Relaxed structures: F-43m BN(110) on Fd-3m Ge(111)

6 cells of BN(110) on 4 of Ge(111), with [001] along [1-21]; the film is strained by +4.5% and −4.0% in the plane and +0.6% along its normal. The learned potential PET-MAD placed the film on the substrate, for up to three pairs of terminations. DFT then relaxed up to 6 Å on each side of the interface, with the rest of the substrate held and the rest of the film rigid, and the same atoms of each slab alone.

The interface (B66Ge56H4N66), relaxed in r2SCAN+rVV10:
192
Lattice="0 6.9296 0 -8.0016 0 0 0 0 50.4" pbc="T T F"
H -5.991 1.156 6.794
H -1.99 1.156 6.794
H -7.991 4.621 6.794
H -3.99 4.621 6.794
Ge -5.992 1.157 8.336
Ge -1.992 1.157 8.336
Ge -7.993 4.622 8.336
Ge -3.992 4.622 8.336
Ge -7.994 2.312 9.115
Ge -3.993 2.312 9.115
Ge -5.993 5.776 9.115
Ge -1.992 5.776 9.115
Ge -7.994 2.311 11.56
Ge -3.993 2.311 11.56
Ge -5.994 5.775 11.56
Ge -1.993 5.775 11.56
Ge -7.995 0.001 12.382
Ge -3.994 0.001 12.382
Ge -5.994 3.465 12.382
Ge -1.994 3.465 12.382
Ge -4.001 0 14.831
Ge 0 0 14.831
Ge -6.001 3.465 14.831
Ge -2 3.465 14.831
Ge -6.001 1.155 15.648
Ge -2 1.155 15.648
Ge -4.001 4.62 15.648
Ge 0 4.62 15.648
Ge -6.001 1.155 18.098
Ge -2 1.155 18.098
Ge -4.001 4.62 18.098
Ge 0 4.62 18.098
Ge -4.001 2.31 18.914
Ge 0 2.31 18.914
Ge -6.001 5.775 18.914
Ge -2 5.775 18.914
Ge -4.001 2.31 21.364
Ge 0 2.31 21.364
Ge -6.001 5.775 21.364
Ge -2 5.775 21.364
Ge -4.001 0 22.181
Ge 0 0 22.181
Ge -6.001 3.465 22.181
Ge -2 3.465 22.181
Ge -4.04 0.016 24.597
Ge -1.962 3.481 24.598
Ge -0.004 0.016 24.674
Ge -5.998 3.481 24.674
Ge -2.066 1.175 25.384
Ge -3.937 4.64 25.384
Ge -5.991 1.159 25.522
Ge -0.011 4.624 25.523
Ge -2.087 1.183 27.804
Ge -3.917 4.648 27.804
Ge -6.057 0.939 27.979
Ge -7.949 4.404 27.981
Ge -4.117 2.395 28.699
Ge -1.888 5.86 28.7
Ge -0.092 2.016 28.855
Ge -5.912 5.482 28.855
N -4.298 3.425 30.645
N -1.708 6.89 30.646
N -6.977 0.007 30.749
B -0.28 0.83 30.672
N -7.03 3.47 30.748
N -1.664 3.463 30.731
B -5.727 4.293 30.671
N -4.343 6.929 30.731
B -5.671 0.645 30.942
B -3.035 0.642 30.897
B -2.971 4.107 30.897
B -0.335 4.107 30.944
N -5.665 1.716 31.984
N -2.997 1.683 31.982
N -0.347 1.689 31.989
B -4.338 2.549 31.963
B -1.658 2.533 31.978
B -7.013 2.567 31.97
N -3.01 5.148 31.98
N -5.66 5.154 31.988
N -0.341 5.179 31.985
B -6.996 6.032 31.97
B -4.349 5.998 31.978
B -1.668 6.013 31.964
B -5.672 0.819 33.305
B -3.005 0.81 33.301
B -0.333 0.825 33.273
N -7.007 3.423 33.293
N -4.332 3.417 33.272
N -1.671 3.416 33.292
B -5.673 4.289 33.273
B -3.001 4.276 33.3
B -0.335 4.283 33.305
N -7.001 6.887 33.293
N -4.336 6.882 33.292
N -1.674 6.883 33.273
N -5.671 1.69 34.568
N -3.003 1.69 34.568
N -0.336 1.69 34.568
B -7.005 2.554 34.568
B -4.337 2.554 34.568
B -1.67 2.554 34.568
N -5.671 5.155 34.568
N -3.003 5.155 34.568
N -0.336 5.155 34.568
B -7.005 6.018 34.568
B -4.337 6.018 34.568
B -1.67 6.018 34.568
B -5.671 0.821 35.852
B -3.004 0.821 35.852
B -0.337 0.821 35.852
N -7.004 3.423 35.852
N -4.337 3.423 35.852
N -1.67 3.423 35.852
B -5.671 4.286 35.852
B -3.004 4.286 35.852
B -0.337 4.286 35.852
N -7.004 6.888 35.852
N -4.337 6.888 35.852
N -1.67 6.888 35.852
N -5.671 1.69 37.136
N -3.003 1.69 37.136
N -0.336 1.69 37.136
B -7.005 2.554 37.136
B -4.337 2.554 37.136
B -1.67 2.554 37.136
N -5.671 5.155 37.136
N -3.003 5.155 37.136
N -0.336 5.155 37.136
B -7.005 6.018 37.136
B -4.337 6.018 37.136
B -1.67 6.018 37.136
B -5.671 0.821 38.42
B -3.004 0.821 38.42
B -0.337 0.821 38.42
N -7.004 3.423 38.42
N -4.337 3.423 38.42
N -1.67 3.423 38.42
B -5.671 4.286 38.42
B -3.004 4.286 38.42
B -0.337 4.286 38.42
N -7.004 6.888 38.42
N -4.337 6.888 38.42
N -1.67 6.888 38.42
N -5.671 1.69 39.704
N -3.003 1.69 39.704
N -0.336 1.69 39.704
B -7.005 2.554 39.704
B -4.337 2.554 39.704
B -1.67 2.554 39.704
N -5.671 5.155 39.704
N -3.003 5.155 39.704
N -0.336 5.155 39.704
B -7.005 6.018 39.704
B -4.337 6.018 39.704
B -1.67 6.018 39.704
B -5.67 0.818 40.969
B -3.003 0.818 40.969
B -0.336 0.818 40.969
N -7.004 3.421 40.987
N -4.337 3.421 40.987
N -1.67 3.421 40.987
B -5.67 4.283 40.969
B -3.003 4.283 40.969
B -0.336 4.283 40.969
N -7.004 6.886 40.987
N -4.337 6.886 40.987
N -1.67 6.886 40.987
N -5.67 1.705 42.295
N -3.003 1.705 42.295
N -0.336 1.705 42.295
B -7.004 2.554 42.315
B -4.337 2.554 42.315
B -1.67 2.554 42.315
N -5.67 5.17 42.295
N -3.003 5.17 42.295
N -0.336 5.17 42.295
B -7.004 6.018 42.315
B -4.337 6.018 42.315
B -1.67 6.018 42.315
B -5.671 0.631 43.351
B -3.003 0.631 43.351
B -0.336 0.631 43.351
B -5.671 4.096 43.351
B -3.003 4.096 43.351
B -0.336 4.096 43.351
N -7.005 0.011 43.568
N -4.337 0.011 43.568
N -1.67 0.011 43.568
N -7.005 3.476 43.568
N -4.337 3.476 43.568
N -1.67 3.476 43.568
